Relaxed point defects in ZnIn2SnP4 (I-42m)

Each is one defect in a periodic cell, named by the atoms that it adds and removes. Nearby atoms may have rearranged, and its site needn't be the most stable one. Unless it was free, the lattice is the bulk crystal's, which may come from another functional.

Fe in place of one Sn atom (FeIn12P24Sn5Zn6, charge +2, atomic moments summing to 2.1 μB), loosely relaxed in r2SCAN:
48
Lattice="2.8881 -8.6642 -5.7944 2.8881 8.6642 -5.7944 8.6642 -2.8881 5.7944" pbc="T T T"
In 5.777 -2.857 -8.633
In 8.642 0.005 -8.639
In 5.798 2.849 -8.649
P 4.29 -4.29 -7.165
P 7.144 -1.355 -6.96
P 4.426 1.364 -6.957
Sn 5.777 -5.801 -5.793
Zn 8.688 -2.899 -5.762
Fe 5.788 0.006 -5.788
P 4.439 -1.327 -4.646
P 7.125 1.359 -4.623
P 4.277 -7.298 -4.396
P 7.283 -4.286 -4.436
P 13.08 -4.273 -4.413
P 10.091 -1.507 -4.405
P 4.259 4.295 -4.418
In 5.784 -2.869 -2.961
In 8.672 -5.784 -2.899
In 2.903 0.015 -2.946
In 8.63 -0.025 -2.932
In 5.751 2.86 -2.939
In 11.545 2.883 -2.901
In 8.656 5.784 -2.892
In 11.599 -2.897 -2.842
P 10.173 -10.169 -1.373
P 4.383 -4.353 -1.392
P 10.17 -4.391 -1.357
P 1.414 -1.391 -1.418
P 7.132 -1.394 -1.396
P 4.386 1.374 -1.399
P 10.142 1.37 -1.407
P 7.148 4.363 -1.414
P 7.177 -7.169 -1.347
Sn 8.699 -8.66 0.011
Zn 5.765 -5.769 -0.043
Zn 11.553 -5.807 -0.023
Sn 2.885 -2.868 0.001
Sn 8.619 -2.916 -0.015
Zn 0.024 0.002 -0.018
Zn 5.751 -0.008 0.004
Zn 11.525 0 0.035
Sn 8.664 2.887 0.018
P 10.137 -1.409 1.349
P 10.2 -7.177 1.43
P 7.12 -4.414 1.393
P 4.359 -1.379 1.414
P 7.155 1.381 1.369
In 8.655 -0.003 2.892

Fe in place of one Sn atom (FeIn12P24Sn5Zn6, charge -4), loosely relaxed in r2SCAN:
48
Lattice="2.8881 -8.6642 -5.7944 2.8881 8.6642 -5.7944 8.6642 -2.8881 5.7944" pbc="T T T"
In 5.86 -2.779 -8.637
In 8.539 -0.08 -8.63
In 5.677 2.768 -8.616
P 4.283 -4.235 -7.188
P 6.993 -1.234 -6.97
P 4.514 1.204 -6.97
Sn 5.772 -5.771 -5.818
Zn 8.527 -2.753 -5.836
Sn 11.522 0.012 -5.796
Zn 3.032 2.749 -5.82
Zn 8.582 2.806 -5.763
Sn 5.778 5.726 -5.797
Zn 2.957 -2.816 -5.719
Fe 5.804 0.031 -5.701
P 4.469 -1.321 -4.658
P 7.136 1.344 -4.595
P 4.27 -7.274 -4.423
P 13.042 -4.264 -4.416
P 7.242 -4.242 -4.412
P 10.017 -1.499 -4.394
P 4.288 4.263 -4.379
In 5.652 -2.795 -2.957
In 3.027 -0.111 -2.959
In 8.579 0.074 -2.956
In 5.876 2.805 -2.972
In 8.647 -5.748 -2.905
In 11.561 2.847 -2.891
In 8.652 5.75 -2.908
In 11.611 -2.801 -2.838
P 10.167 -10.159 -1.404
P 7.126 -7.162 -1.419
P 4.38 -4.417 -1.396
P 10.177 -4.393 -1.383
P 1.413 -1.406 -1.388
P 7.16 -1.4 -1.384
P 10.209 1.317 -1.352
P 4.416 1.389 -1.39
P 7.103 4.422 -1.367
Sn 8.67 -2.893 0.007
Zn 0.007 -0.009 -0.012
Zn 5.771 -0.016 -0.004
Sn 8.689 2.904 -0.028
P 10.198 -7.169 1.371
P 7.141 -4.441 1.373
P 4.363 -1.394 1.387
P 10.216 -1.415 1.408
P 7.172 1.397 1.368
In 8.71 0.011 2.885

Fe in place of one Sn atom (FeIn12P24Sn5Zn6, charge -3, atomic moments summing to 2.7 μB), relaxed in r2SCAN:
48
Lattice="2.8881 -8.6642 -5.7944 2.8881 8.6642 -5.7944 8.6642 -2.8881 5.7944" pbc="T T T"
Zn 5.772 -0.011 -11.56
In 5.874 -2.836 -8.626
In 8.597 -0.087 -8.625
In 5.697 2.833 -8.613
P 4.287 -4.273 -7.178
P 7.166 -1.396 -7.038
P 4.395 1.386 -7.041
Zn 8.604 -2.844 -5.859
Zn 2.947 2.83 -5.873
Sn 5.77 -5.793 -5.791
Fe 5.78 -0.008 -5.796
Sn 11.529 0 -5.758
Sn 5.777 5.744 -5.781
Zn 2.944 -2.835 -5.735
Zn 8.607 2.828 -5.728
P 4.388 -1.395 -4.543
P 7.162 1.392 -4.538
P 4.27 -7.281 -4.386
P 7.264 -4.28 -4.411
P 13.048 -4.28 -4.367
P 10.027 -1.516 -4.408
P 4.26 4.261 -4.41
In 5.683 -2.848 -2.964
In 2.95 -0.083 -2.969
In 8.608 0.079 -2.976
In 5.847 2.837 -2.98
In 8.653 -5.773 -2.89
In 11.557 2.875 -2.892
In 8.649 5.764 -2.895
In 11.606 -2.787 -2.832
P 10.153 -10.158 -1.368
P 7.155 -7.181 -1.38
P 4.393 -4.4 -1.374
P 10.175 -4.381 -1.39
P 1.399 -1.392 -1.368
P 7.172 -1.402 -1.423
P 4.383 1.395 -1.409
P 10.163 1.373 -1.376
P 7.144 4.378 -1.373
Sn 8.666 -2.881 -0.015
Zn 5.785 -0.004 -0.047
Sn 8.69 2.909 -0.008
P 10.183 -7.161 1.372
P 7.165 -4.392 1.375
P 4.392 -1.377 1.372
P 10.178 -1.395 1.377
P 7.17 1.391 1.369
In 8.684 -0.005 2.893

Fe in place of one Sn atom (FeIn12P24Sn5Zn6, charge -1, atomic moments summing to 4.2 μB), loosely relaxed in r2SCAN:
48
Lattice="2.8881 -8.6642 -5.7944 2.8881 8.6642 -5.7944 8.6642 -2.8881 5.7944" pbc="T T T"
In 5.818 -2.857 -8.633
In 8.622 -0.038 -8.64
In 5.748 2.851 -8.64
P 4.281 -4.286 -7.166
P 7.194 -1.417 -7.052
P 4.373 1.413 -7.054
Sn 5.778 -5.795 -5.794
Zn 2.923 -2.864 -5.764
Zn 8.646 -2.868 -5.811
Fe 5.78 -0.003 -5.798
Zn 2.911 2.861 -5.818
Zn 8.628 2.852 -5.776
Zn 2.894 8.659 -5.789
P 4.375 -1.399 -4.534
P 7.176 1.403 -4.53
P 4.275 -7.284 -4.397
P 7.274 -4.283 -4.418
P 13.06 -4.28 -4.393
P 10.073 -1.51 -4.406
P 4.267 4.285 -4.41
In 5.738 -2.853 -2.955
In 2.925 -0.034 -2.955
In 8.621 0.023 -2.953
In 8.662 -5.776 -2.894
In 5.798 2.842 -2.949
In 11.549 2.884 -2.898
In 8.657 5.767 -2.895
In 11.596 -2.851 -2.842
P 10.163 -10.167 -1.376
P 7.168 -7.173 -1.376
P 4.394 -4.375 -1.389
P 10.165 -4.391 -1.373
P 1.401 -1.383 -1.396
P 7.151 -1.39 -1.398
P 4.383 1.377 -1.394
P 10.151 1.372 -1.391
P 7.149 4.37 -1.386
Sn 8.671 -8.661 0.008
Sn 2.887 -2.893 -0.007
Sn 8.648 -2.89 -0.019
Zn 5.767 -0.008 -0.006
Sn 8.675 2.893 0.005
P 10.183 -7.166 1.394
P 7.149 -4.398 1.371
P 4.371 -1.388 1.396
P 10.154 -1.396 1.37
P 7.165 1.386 1.376
In 8.671 -0.003 2.897

Fe in place of one Sn atom (FeIn12P24Sn5Zn6, charge +1, atomic moments summing to 2.9 μB), relaxed in r2SCAN:
48
Lattice="2.8881 -8.6642 -5.7944 2.8881 8.6642 -5.7944 8.6642 -2.8881 5.7944" pbc="T T T"
In 8.65 -0.009 -8.667
In 5.775 2.856 -8.666
In 5.8 -2.855 -8.642
P 4.308 -4.274 -7.155
P 7.186 -1.356 -7.046
P 4.432 1.383 -7.042
Sn 5.798 -5.783 -5.78
Zn 2.94 -2.868 -5.783
Zn 8.659 -2.874 -5.76
Fe 5.777 -0.018 -5.781
Zn 8.63 2.837 -5.811
Zn 2.897 2.86 -5.766
Sn 5.781 5.773 -5.789
P 4.435 -1.369 -4.497
P 7.143 1.348 -4.532
P 4.288 -7.28 -4.404
P 7.288 -4.272 -4.398
P 13.078 -4.279 -4.413
P 10.083 -1.502 -4.402
P 4.279 4.273 -4.403
In 8.693 -5.776 -2.887
In 5.76 -2.88 -2.903
In 11.607 -2.882 -2.856
In 2.918 -0.037 -2.904
In 8.632 -0.025 -2.911
In 5.766 2.836 -2.912
In 11.56 2.865 -2.898
In 8.657 5.773 -2.888
P 10.173 -10.167 -1.369
P 7.184 -7.172 -1.363
P 4.384 -4.399 -1.367
P 1.393 -1.406 -1.381
P 7.164 -1.416 -1.371
P 4.388 1.364 -1.37
P 10.158 1.361 -1.392
P 7.146 4.366 -1.393
P 10.191 -4.376 -1.348
Sn 8.695 -8.655 0.015
Sn 8.644 -2.921 0.019
Zn 0.025 0.005 -0.005
Zn 5.781 -0.017 0.006
Sn 8.672 2.879 0.021
P 10.215 -7.156 1.396
P 7.123 -4.437 1.399
P 4.382 -1.388 1.399
P 10.176 -1.423 1.385
P 7.174 1.373 1.389
In 8.685 -0.008 2.907

Cd in place of one Sn atom (CdIn12P24Sn5Zn6, charge -2), relaxed in r2SCAN:
48
Lattice="2.8881 -8.6642 -5.7944 2.8881 8.6642 -5.7944 8.6642 -2.8881 5.7944" pbc="T T T"
Zn 5.77 -0.005 -11.57
In 5.834 -2.884 -8.688
In 8.64 -0.057 -8.686
In 5.723 2.873 -8.675
P 4.277 -4.271 -7.185
P 7.29 -1.527 -7.191
P 4.253 1.512 -7.19
Zn 8.644 -2.89 -5.857
Sn 5.769 -5.781 -5.806
Zn 2.882 -2.879 -5.772
Cd 5.773 -0.007 -5.809
Sn 11.519 -0.008 -5.8
Zn 8.663 2.882 -5.755
Sn 5.779 5.755 -5.801
P 4.275 -7.273 -4.408
P 7.267 -4.277 -4.424
P 13.046 -4.279 -4.394
P 4.249 -1.527 -4.424
P 10.014 -1.513 -4.44
P 7.297 1.516 -4.423
P 4.28 4.249 -4.43
In 8.654 -5.773 -2.904
In 5.717 -2.88 -2.927
In 11.557 -2.826 -2.896
In 2.908 -0.054 -2.925
In 8.648 0.048 -2.935
In 5.828 2.865 -2.933
P 10.159 -10.163 -1.378
P 7.148 -7.169 -1.398
P 4.391 -4.41 -1.376
P 10.167 -4.381 -1.399
P 1.382 -1.39 -1.365
P 7.172 -1.395 -1.413
P 4.382 1.393 -1.4
P 10.165 1.392 -1.371
P 7.173 4.383 -1.375
Zn 11.573 -0.011 -0.054
Sn 8.683 -2.867 -0.021
Zn 5.79 0.001 -0.039
Sn 8.681 2.9 -0.008
P 4.405 -1.386 1.349
P 10.144 -7.171 1.352
P 7.188 -4.365 1.365
P 10.181 -1.382 1.379
P 7.17 1.39 1.366
In 8.668 -5.779 2.893
In 5.773 -2.892 2.887
In 8.674 -0.002 2.892

Cd in place of one Sn atom (CdIn12P24Sn5Zn6), loosely relaxed in r2SCAN:
48
Lattice="2.8881 -8.6642 -5.7944 2.8881 8.6642 -5.7944 8.6642 -2.8881 5.7944" pbc="T T T"
In 5.834 -2.927 -8.813
In 8.646 -0.053 -8.757
In 5.717 2.884 -8.733
P 7.358 -1.636 -7.34
P 4.133 1.591 -7.329
P 4.343 -4.254 -7.19
Cd 5.697 -0.076 -6.446
Zn 8.639 -2.937 -5.887
Sn 11.517 -0.004 -5.806
Sn 5.781 5.756 -5.775
Sn 5.74 -5.702 -5.665
P 13.037 -4.299 -4.464
P 9.959 -1.498 -4.511
P 4.282 4.18 -4.496
P 4.239 -7.276 -4.409
P 7.278 -4.194 -4.361
P 6.557 0.782 -4.106
P 4.96 -0.809 -4.048
In 11.526 -2.82 -3.032
In 8.666 -5.734 -2.903
In 8.589 -0.091 -2.863
In 5.683 2.802 -2.854
In 11.553 2.845 -2.864
In 8.627 5.777 -2.884
In 5.884 -2.778 -2.769
In 2.991 0.074 -2.724
P 10.146 -10.167 -1.374
P 7.151 -7.186 -1.433
P 4.358 -4.352 -1.448
P 10.181 -4.305 -1.41
P 1.416 -1.412 -1.384
P 10.111 1.347 -1.411
P 7.145 4.32 -1.426
P 7.277 -1.426 -1.163
P 4.361 1.48 -1.149
Zn 11.333 -5.976 -0.309
Zn 6.038 -5.488 -0.29
Zn 11.505 -0.04 -0.052
Sn 8.655 2.869 -0.037
Sn 8.768 -2.904 0.139
Zn 5.828 0.028 0.063
P 10.147 -7.133 1.334
P 4.421 -1.4 1.346
P 7.187 -4.395 1.439
P 7.2 1.412 1.432
P 10.252 -1.392 1.482
In 8.69 -0.009 2.93
Zn 8.664 -2.907 5.772

Cd in place of one Sn atom (CdIn12P24Sn5Zn6, charge +2), loosely relaxed in r2SCAN:
48
Lattice="2.8881 -8.6642 -5.7944 2.8881 8.6642 -5.7944 8.6642 -2.8881 5.7944" pbc="T T T"
In 5.807 -2.876 -8.806
In 8.629 -0.044 -8.752
In 5.72 2.844 -8.759
P 7.344 -1.626 -7.277
P 4.167 1.565 -7.266
P 4.35 -4.258 -7.202
Cd 5.744 -0.048 -6.345
Zn 8.666 -2.947 -5.889
Sn 11.525 -0.016 -5.819
Sn 5.723 -5.724 -5.674
P 13.044 -4.286 -4.494
P 10.002 -1.54 -4.51
P 4.26 4.254 -4.53
P 4.225 -7.313 -4.431
P 7.31 -4.238 -4.402
P 5.037 -0.741 -3.826
P 6.5 0.738 -3.813
In 11.565 -2.856 -3.008
In 8.669 -5.766 -2.899
In 11.552 2.845 -2.908
In 5.591 2.963 -2.852
In 5.956 -2.907 -2.779
In 8.72 -0.174 -2.844
In 2.856 0.166 -2.763
P 4.347 -4.375 -1.463
P 10.149 -10.16 -1.4
P 7.144 -7.201 -1.429
P 10.176 -4.319 -1.416
P 1.409 -1.41 -1.43
P 10.12 1.373 -1.428
P 7.163 4.338 -1.447
P 7.256 -1.426 -1.173
P 4.363 1.467 -1.181
Zn 11.282 -6.046 -0.347
Zn 6.065 -5.471 -0.321
Zn 11.519 0.005 -0.084
Sn 2.912 -2.872 -0.026
Sn 8.643 2.866 -0.042
Sn 8.762 -2.915 0.131
Zn 5.809 0.022 0.065
P 10.143 -7.169 1.336
P 7.18 -4.393 1.419
P 4.401 -1.389 1.353
P 10.224 -1.33 1.414
P 7.186 1.404 1.404
In 5.757 -2.871 2.886
In 8.673 0.011 2.916
Zn 8.65 -2.908 5.726

Cd in place of one Sn atom (CdIn12P24Sn5Zn6, charge +4), loosely relaxed in r2SCAN:
48
Lattice="2.8881 -8.6642 -5.7944 2.8881 8.6642 -5.7944 8.6642 -2.8881 5.7944" pbc="T T T"
In 8.688 -0.045 -8.688
In 5.819 -2.892 -8.642
P 4.253 -4.278 -7.226
P 7.445 -1.635 -7.234
P 3.78 0.807 -6.386
Sn 5.731 -5.797 -5.87
Zn 8.784 -2.901 -5.766
Sn 5.759 5.822 -5.76
Cd 6.32 -0.016 -5.738
Zn 2.88 2.968 -5.585
P 3.822 -0.871 -5.169
P 4.289 -7.339 -4.454
P 7.204 -4.235 -4.514
P 13.137 -4.29 -4.398
P 10.127 -1.496 -4.365
P 4.347 4.273 -4.372
P 7.464 1.615 -4.294
In 3.12 -5.521 -3.223
In 8.532 -5.807 -2.993
In 11.545 -3.007 -2.917
In 2.861 0.114 -2.876
In 5.861 2.91 -2.866
In 11.542 2.907 -2.871
In 8.752 0.011 -2.847
In 5.994 -3.165 -2.616
P 9.979 -4.406 -1.485
P 10.17 -10.169 -1.381
P 7.156 -7.194 -1.401
P 1.437 -1.371 -1.417
P 7.165 -1.346 -1.367
P 4.429 1.422 -1.403
P 4.32 -4.476 -1.289
P 10.275 1.357 -1.31
P 7.264 4.389 -1.328
Zn 11.413 -5.824 -0.227
Sn 8.658 -8.689 -0.038
Zn 5.891 -5.81 0.048
Sn 8.629 -2.878 0.016
Zn 5.749 0.03 -0.007
Sn 8.734 2.875 0.027
P 10.121 -7.086 1.312
P 4.428 -1.379 1.344
P 7.117 1.434 1.319
P 7.183 -4.364 1.407
P 10.053 -1.332 1.421
In 5.766 -2.879 2.889
In 8.527 0.066 2.884
Zn 8.649 -2.901 5.752

Cd in place of one Sn atom (CdIn12P24Sn5Zn6, charge -1, atomic moments summing to 0.6 μB), relaxed in r2SCAN:
48
Lattice="2.8881 -8.6642 -5.7944 2.8881 8.6642 -5.7944 8.6642 -2.8881 5.7944" pbc="T T T"
Zn 5.781 -0.013 -11.562
In 5.811 -2.897 -8.666
In 8.671 -0.039 -8.686
In 5.756 2.874 -8.673
P 4.278 -4.284 -7.164
P 7.305 -1.527 -7.201
P 4.271 1.503 -7.194
Sn 5.782 -5.789 -5.793
Zn 2.883 -2.884 -5.759
Zn 8.641 -2.886 -5.788
Sn 11.538 -0.014 -5.785
Zn 2.926 2.859 -5.787
Sn 5.797 5.749 -5.788
Cd 5.784 0.004 -5.73
Zn 8.688 2.877 -5.741
P 4.286 -7.284 -4.4
P 7.266 -4.281 -4.404
P 13.055 -4.282 -4.384
P 4.256 -1.538 -4.413
P 10.026 -1.508 -4.416
P 7.325 1.516 -4.397
P 4.302 4.242 -4.403
In 8.665 -5.777 -2.889
In 5.723 -2.884 -2.898
In 11.555 -2.852 -2.878
In 2.913 -0.066 -2.898
In 8.664 0.034 -2.888
In 5.829 2.852 -2.889
In 11.575 2.875 -2.885
In 8.679 5.765 -2.89
P 10.169 -10.174 -1.36
P 7.166 -7.173 -1.377
P 4.406 -4.424 -1.352
P 10.169 -4.388 -1.379
P 7.176 -1.401 -1.39
P 4.39 1.376 -1.38
P 7.174 4.388 -1.357
P 1.39 -1.405 -1.343
P 10.188 1.381 -1.347
Sn 8.686 -2.876 -0.002
Zn 5.798 -0.009 -0.017
Sn 8.684 2.886 0.027
P 10.158 -7.181 1.371
P 7.201 -4.379 1.388
P 4.417 -1.399 1.372
P 10.19 -1.396 1.398
P 7.171 1.379 1.385
In 8.678 -0.013 2.909

Cd in place of one Sn atom (CdIn12P24Sn5Zn6, charge +1, atomic moments summing to 0.5 μB), relaxed in r2SCAN:
48
Lattice="2.8881 -8.6642 -5.7944 2.8881 8.6642 -5.7944 8.6642 -2.8881 5.7944" pbc="T T T"
In 5.82 -2.9 -8.809
In 8.637 -0.051 -8.755
In 5.718 2.867 -8.746
P 7.35 -1.628 -7.31
P 4.155 1.575 -7.302
P 4.343 -4.258 -7.199
Cd 5.729 -0.055 -6.382
Zn 8.651 -2.943 -5.891
Sn 11.52 -0.011 -5.819
Sn 5.725 -5.711 -5.667
P 13.041 -4.298 -4.485
P 9.988 -1.527 -4.517
P 4.267 4.221 -4.521
P 4.231 -7.293 -4.419
P 7.295 -4.218 -4.386
P 5.002 -0.77 -3.906
P 6.515 0.743 -3.922
In 11.554 -2.843 -3.02
In 8.671 -5.751 -2.907
In 8.671 -0.158 -2.851
In 11.551 2.848 -2.886
In 8.634 5.789 -2.897
In 5.937 -2.855 -2.768
In 5.618 2.897 -2.848
In 2.909 0.137 -2.732
P 4.354 -4.363 -1.455
P 10.149 -10.163 -1.389
P 7.148 -7.19 -1.434
P 10.178 -4.313 -1.415
P 1.409 -1.412 -1.405
P 10.112 1.362 -1.426
P 7.157 4.328 -1.441
P 7.271 -1.433 -1.166
P 4.355 1.483 -1.164
Zn 11.285 -6.03 -0.342
Zn 6.067 -5.465 -0.31
Zn 11.514 -0.016 -0.077
Sn 2.906 -2.886 -0.002
Sn 8.646 2.866 -0.042
Sn 8.772 -2.909 0.137
Zn 5.818 0.027 0.055
P 10.136 -7.155 1.336
P 4.415 -1.39 1.345
P 7.188 -4.385 1.431
P 10.241 -1.355 1.444
P 7.191 1.406 1.412
In 8.679 0.002 2.919
Zn 8.657 -2.905 5.751

Cd in place of one Sn atom (CdIn12P24Sn5Zn6, charge +3, atomic moments summing to 0.6 μB), relaxed in r2SCAN:
48
Lattice="2.8881 -8.6642 -5.7944 2.8881 8.6642 -5.7944 8.6642 -2.8881 5.7944" pbc="T T T"
In 5.792 -2.892 -8.805
P 7.35 -1.627 -7.313
P 4.174 1.565 -7.295
P 4.347 -4.262 -7.199
Cd 5.758 -0.042 -6.331
Zn 8.655 -2.943 -5.877
Sn 11.529 -0.011 -5.823
Sn 5.727 -5.724 -5.678
P 13.045 -4.288 -4.503
P 10 -1.538 -4.525
P 4.261 4.246 -4.541
P 4.227 -7.317 -4.442
P 7.309 -4.242 -4.401
P 5.042 -0.737 -3.815
P 6.5 0.733 -3.822
In 5.757 -8.693 -2.966
In 2.845 -5.81 -2.977
In 11.552 -2.867 -3.005
In 8.673 -5.764 -2.89
In 11.556 2.849 -2.909
In 5.959 -2.923 -2.768
In 8.733 -0.191 -2.836
In 5.584 2.97 -2.843
In 2.843 0.17 -2.749
P 4.348 -4.382 -1.459
P 7.158 4.343 -1.454
P 10.15 -10.16 -1.4
P 7.142 -7.197 -1.426
P 10.173 -4.318 -1.408
P 1.404 -1.411 -1.425
P 10.123 1.369 -1.439
P 7.244 -1.419 -1.173
P 4.366 1.465 -1.182
Zn 11.285 -6.041 -0.343
Zn 6.069 -5.472 -0.307
Zn 11.52 -0.007 -0.073
Sn 2.914 -2.87 -0.026
Sn 8.635 2.859 -0.032
Sn 8.752 -2.913 0.131
Zn 5.813 0.035 0.064
P 10.141 -7.166 1.333
P 4.408 -1.385 1.34
P 7.172 -4.39 1.427
P 10.221 -1.336 1.413
P 7.182 1.402 1.412
In 5.755 -2.859 2.889
In 8.676 0.011 2.922
Zn 8.646 -2.904 5.729

Cr in place of one Sn atom (CrIn12P24Sn5Zn6, charge +2), relaxed in r2SCAN:
48
Lattice="2.8881 -8.6642 -5.7944 2.8881 8.6642 -5.7944 8.6642 -2.8881 5.7944" pbc="T T T"
In 5.806 2.867 -8.661
In 5.767 -2.881 -8.638
In 8.644 0.003 -8.637
P 4.285 -4.293 -7.144
P 7.138 -1.373 -6.987
P 4.449 1.349 -6.989
Sn 5.782 -5.804 -5.787
Zn 2.888 -2.902 -5.796
Zn 8.677 -2.898 -5.785
Cr 5.79 -0.002 -5.81
P 4.449 -1.304 -4.641
P 7.116 1.329 -4.637
P 4.281 -7.301 -4.399
P 7.285 -4.283 -4.429
P 13.081 -4.277 -4.414
P 10.101 -1.513 -4.419
P 4.267 4.29 -4.428
In 8.671 -5.778 -2.879
In 5.797 -2.872 -2.941
In 2.88 0.018 -2.93
In 8.647 -0.035 -2.929
In 5.747 2.859 -2.923
In 11.54 2.888 -2.903
In 8.659 5.78 -2.892
In 11.581 -2.911 -2.848
P 10.178 -10.172 -1.382
P 4.387 -4.348 -1.39
P 1.404 -1.389 -1.416
P 7.125 -1.375 -1.384
P 4.387 1.357 -1.392
P 10.14 1.377 -1.405
P 7.152 4.366 -1.408
P 7.176 -7.173 -1.349
P 10.154 -4.384 -1.345
Sn 8.707 -8.66 0.001
Zn 5.772 -5.769 -0.029
Sn 2.886 -2.865 -0.002
Sn 8.615 -2.9 -0.01
Zn 0.016 0.002 -0.011
Zn 5.748 -0.004 0.025
Zn 11.536 0.005 0.003
Sn 8.656 2.884 0.014
P 10.145 -1.395 1.341
P 10.19 -7.168 1.423
P 7.125 -4.406 1.386
P 4.356 -1.386 1.42
P 7.154 1.383 1.383
In 8.662 0.005 2.902

Cr in place of one Sn atom (CrIn12P24Sn5Zn6, atomic moments summing to 1.9 μB), loosely relaxed in r2SCAN:
48
Lattice="2.8881 -8.6642 -5.7944 2.8881 8.6642 -5.7944 8.6642 -2.8881 5.7944" pbc="T T T"
In 5.791 -2.863 -8.638
In 8.638 -0.013 -8.643
In 5.773 2.857 -8.646
P 4.278 -4.289 -7.162
P 7.187 -1.404 -7.04
P 4.385 1.405 -7.036
Sn 5.777 -5.795 -5.793
Zn 2.914 -2.875 -5.782
Zn 8.664 -2.878 -5.787
Cr 5.786 -0.006 -5.808
Zn 2.896 2.87 -5.791
Zn 8.634 2.866 -5.805
P 4.39 -1.379 -4.551
P 7.165 1.393 -4.547
P 4.277 -7.287 -4.396
P 7.279 -4.286 -4.422
P 13.064 -4.279 -4.404
P 10.088 -1.508 -4.402
P 4.264 4.293 -4.409
In 5.763 -2.857 -2.955
In 2.911 -0.009 -2.953
In 8.666 -5.781 -2.897
In 8.626 -0.001 -2.942
In 5.774 2.848 -2.943
In 11.548 2.885 -2.9
In 8.654 5.772 -2.894
In 11.593 -2.88 -2.843
P 10.165 -10.171 -1.376
P 7.177 -7.17 -1.365
P 4.393 -4.36 -1.393
P 10.161 -4.395 -1.367
P 1.406 -1.384 -1.404
P 7.146 -1.392 -1.393
P 4.38 1.374 -1.393
P 10.152 1.366 -1.398
P 7.143 4.367 -1.397
Sn 8.685 -8.661 0.008
Sn 2.885 -2.882 -0.005
Sn 8.637 -2.901 -0.014
Zn 0.014 -0.003 -0.004
Zn 5.763 -0.006 0.001
Sn 8.67 2.886 0.006
P 10.192 -7.167 1.406
P 7.135 -4.407 1.377
P 4.365 -1.384 1.403
P 10.141 -1.396 1.364
P 7.162 1.383 1.375
In 8.662 -0.004 2.898

Cr in place of one Sn atom (CrIn12P24Sn5Zn6, charge -2, atomic moments summing to 3.2 μB), loosely relaxed in r2SCAN:
48
Lattice="2.8881 -8.6642 -5.7944 2.8881 8.6642 -5.7944 8.6642 -2.8881 5.7944" pbc="T T T"
Zn 5.774 -0.003 -11.577
In 5.824 -2.851 -8.656
In 8.63 -0.043 -8.672
In 5.73 2.84 -8.65
P 4.273 -4.266 -7.174
P 7.186 -1.392 -7.124
P 4.368 1.377 -7.121
Sn 5.774 -5.778 -5.808
Zn 8.601 -2.831 -5.833
Cr 5.794 0.002 -5.76
Sn 11.529 -0.002 -5.793
Zn 2.962 2.819 -5.82
Sn 5.777 5.747 -5.792
Zn 2.9 -2.867 -5.744
Zn 8.644 2.857 -5.746
P 4.317 -1.446 -4.495
P 7.25 1.438 -4.476
P 4.279 -7.271 -4.414
P 7.255 -4.264 -4.418
P 13.045 -4.275 -4.399
P 10.031 -1.505 -4.417
P 4.282 4.259 -4.396
In 8.65 -5.764 -2.902
In 5.697 -2.85 -2.933
In 11.567 -2.839 -2.871
In 2.925 -0.069 -2.928
In 8.64 0.049 -2.922
In 5.839 2.836 -2.937
In 11.557 2.872 -2.893
In 8.657 5.765 -2.899
P 10.159 -10.162 -1.38
P 7.154 -7.165 -1.39
P 4.391 -4.407 -1.373
P 10.163 -4.391 -1.383
P 1.388 -1.399 -1.366
P 7.164 -1.396 -1.398
P 4.385 1.385 -1.395
P 10.189 1.364 -1.353
P 7.144 4.393 -1.369
Sn 8.67 -2.879 -0.01
Zn 5.78 -0.004 -0.022
Sn 8.681 2.896 -0.004
P 10.162 -7.181 1.375
P 7.174 -4.387 1.377
P 4.39 -1.392 1.371
P 10.179 -1.396 1.388
P 7.165 1.393 1.372
In 8.678 0.002 2.893

Cr in place of one Sn atom (CrIn12P24Sn5Zn6, charge -4), loosely relaxed in r2SCAN:
48
Lattice="2.8881 -8.6642 -5.7944 2.8881 8.6642 -5.7944 8.6642 -2.8881 5.7944" pbc="T T T"
In 5.84 -2.801 -8.623
In 8.579 -0.06 -8.642
In 5.715 2.814 -8.62
P 4.263 -4.236 -7.184
P 7.112 -1.321 -6.985
P 4.454 1.333 -6.975
Sn 5.749 -5.794 -5.821
Zn 8.599 -2.811 -5.815
Zn 2.982 2.833 -5.821
Zn 8.591 2.807 -5.774
Zn 2.89 8.648 -5.798
Zn 2.922 -2.849 -5.748
Cr 5.752 -0.04 -5.744
P 7.129 1.361 -4.594
P 4.384 -1.406 -4.516
P 4.253 -7.293 -4.395
P 7.261 -4.267 -4.432
P 13.055 -4.262 -4.401
P 10.056 -1.509 -4.375
P 4.28 4.302 -4.38
In 8.604 0.065 -2.966
In 5.858 2.841 -2.975
In 8.653 -5.759 -2.915
In 5.733 -2.856 -2.934
In 2.953 -0.03 -2.944
In 11.563 2.86 -2.899
In 8.657 5.75 -2.916
In 11.613 -2.817 -2.818
P 10.201 -10.193 -1.408
P 7.122 -7.129 -1.421
P 4.422 -4.412 -1.38
P 10.184 -4.404 -1.384
P 1.399 -1.37 -1.391
P 7.166 -1.377 -1.394
P 10.195 1.337 -1.371
P 4.425 1.395 -1.397
P 7.118 4.415 -1.375
Sn 8.653 -8.655 -0.027
Sn 2.892 -2.914 -0.026
Sn 8.649 -2.909 -0.005
Zn 5.761 -0.019 -0.023
Sn 8.682 2.9 -0.015
P 10.21 -7.162 1.389
P 7.117 -4.465 1.382
P 4.371 -1.387 1.38
P 10.193 -1.383 1.376
P 7.158 1.381 1.365
In 8.693 0.004 2.88
